Relaxed crystal structures

RbRh2Bi2 (I4/mmm), relaxed in r2SCAN+rVV10:
{"group": "I4/mmm", "cell": {"a": 4.223, "c": 15.14}, "sites": [["Rb", "2a", 0, 0, 0], ["Rh", "4d", 0, 0.5, 0.25], ["Bi", "4e", 0, 0, 0.3562]]}

RbPd2Bi2 (I4/mmm), relaxed in r2SCAN+rVV10:
{"group": "I4/mmm", "cell": {"a": 4.804, "c": 11.941}, "sites": [["Rb", "2a", 0, 0, 0], ["Pd", "4d", 0, 0.5, 0.25], ["Bi", "4e", 0, 0, 0.3577]]}

RbZn2Bi2 (I4/mmm), relaxed in r2SCAN+rVV10:
{"group": "I4/mmm", "cell": {"a": 4.214, "c": 16.797}, "sites": [["Rb", "2a", 0, 0, 0], ["Zn", "4d", 0, 0.5, 0.25], ["Bi", "4e", 0, 0, 0.3586]]}

RbMg2Bi2 (I4/mmm), relaxed in r2SCAN+rVV10:
{"group": "I4/mmm", "cell": {"a": 4.908, "c": 13.554}, "sites": [["Rb", "2a", 0, 0, 0], ["Mg", "4d", 0, 0.5, 0.25], ["Bi", "4e", 0, 0, 0.3722]]}

RbCd2Bi2 (I4/mmm), relaxed in r2SCAN+rVV10:
{"group": "I4/mmm", "cell": {"a": 4.676, "c": 14.985}, "sites": [["Rb", "2a", 0, 0, 0], ["Cd", "4d", 0, 0.5, 0.25], ["Bi", "4e", 0, 0, 0.3747]]}

CsAu2Bi2 (I4/mmm), relaxed in PBE:
{"group": "I4/mmm", "cell": {"a": 5.28, "c": 11.667}, "sites": [["Cs", "2a", 0, 0, 0], ["Au", "4d", 0, 0.5, 0.25], ["Bi", "4e", 0, 0, 0.3605]]}

CsPt2Bi2 (I4/mmm), relaxed in PBE:
{"group": "I4/mmm", "cell": {"a": 4.999, "c": 13.108}, "sites": [["Cs", "2a", 0, 0, 0], ["Pt", "4d", 0, 0.5, 0.25], ["Bi", "4e", 0, 0, 0.3386]]}

CsHg2Bi2 (I4/mmm), relaxed in r2SCAN:
{"group": "I4/mmm", "cell": {"a": 5.666, "c": 11.24}, "sites": [["Cs", "2a", 0, 0, 0], ["Hg", "4d", 0, 0.5, 0.25], ["Bi", "4e", 0, 0, 0.3652]]}

Ba2ZnBi2 (Ibam), relaxed in PBEsol:
{"group": "Ibam", "cell": {"a": 14.265, "b": 7.243, "c": 7.044}, "sites": [["Ba", "8j", 0.3656, 0.2089, 0], ["Zn", "4a", 0, 0, 0.25], ["Bi", "8j", 0.1137, 0.2096, 0]]}

CsMg2Bi2 (I4/mmm), relaxed in r2SCAN:
{"group": "I4/mmm", "cell": {"a": 5.019, "c": 13.827}, "sites": [["Cs", "2a", 0, 0, 0], ["Mg", "4d", 0, 0.5, 0.25], ["Bi", "4e", 0, 0, 0.3668]]}

NaZn2Bi2 (I4/mmm), relaxed in r2SCAN+rVV10:
{"group": "I4/mmm", "cell": {"a": 4.088, "c": 15.645}, "sites": [["Na", "2a", 0, 0, 0], ["Zn", "4d", 0, 0.5, 0.25], ["Bi", "4e", 0, 0, 0.3719]]}

RbZn2Bi2 (P4/nmm), relaxed in r2SCAN+rVV10:
{"group": "P4/nmm", "origin": 2, "cell": {"a": 5.017, "c": 11.2}, "sites": [["Rb", "2c", 0.25, 0.25, 0.241], ["Zn", "2a", 0.75, 0.25, 0], ["Zn", "2c", 0.25, 0.25, 0.6309], ["Bi", "2b", 0.75, 0.25, 0.5], ["Bi", "2c", 0.25, 0.25, 0.876]]}
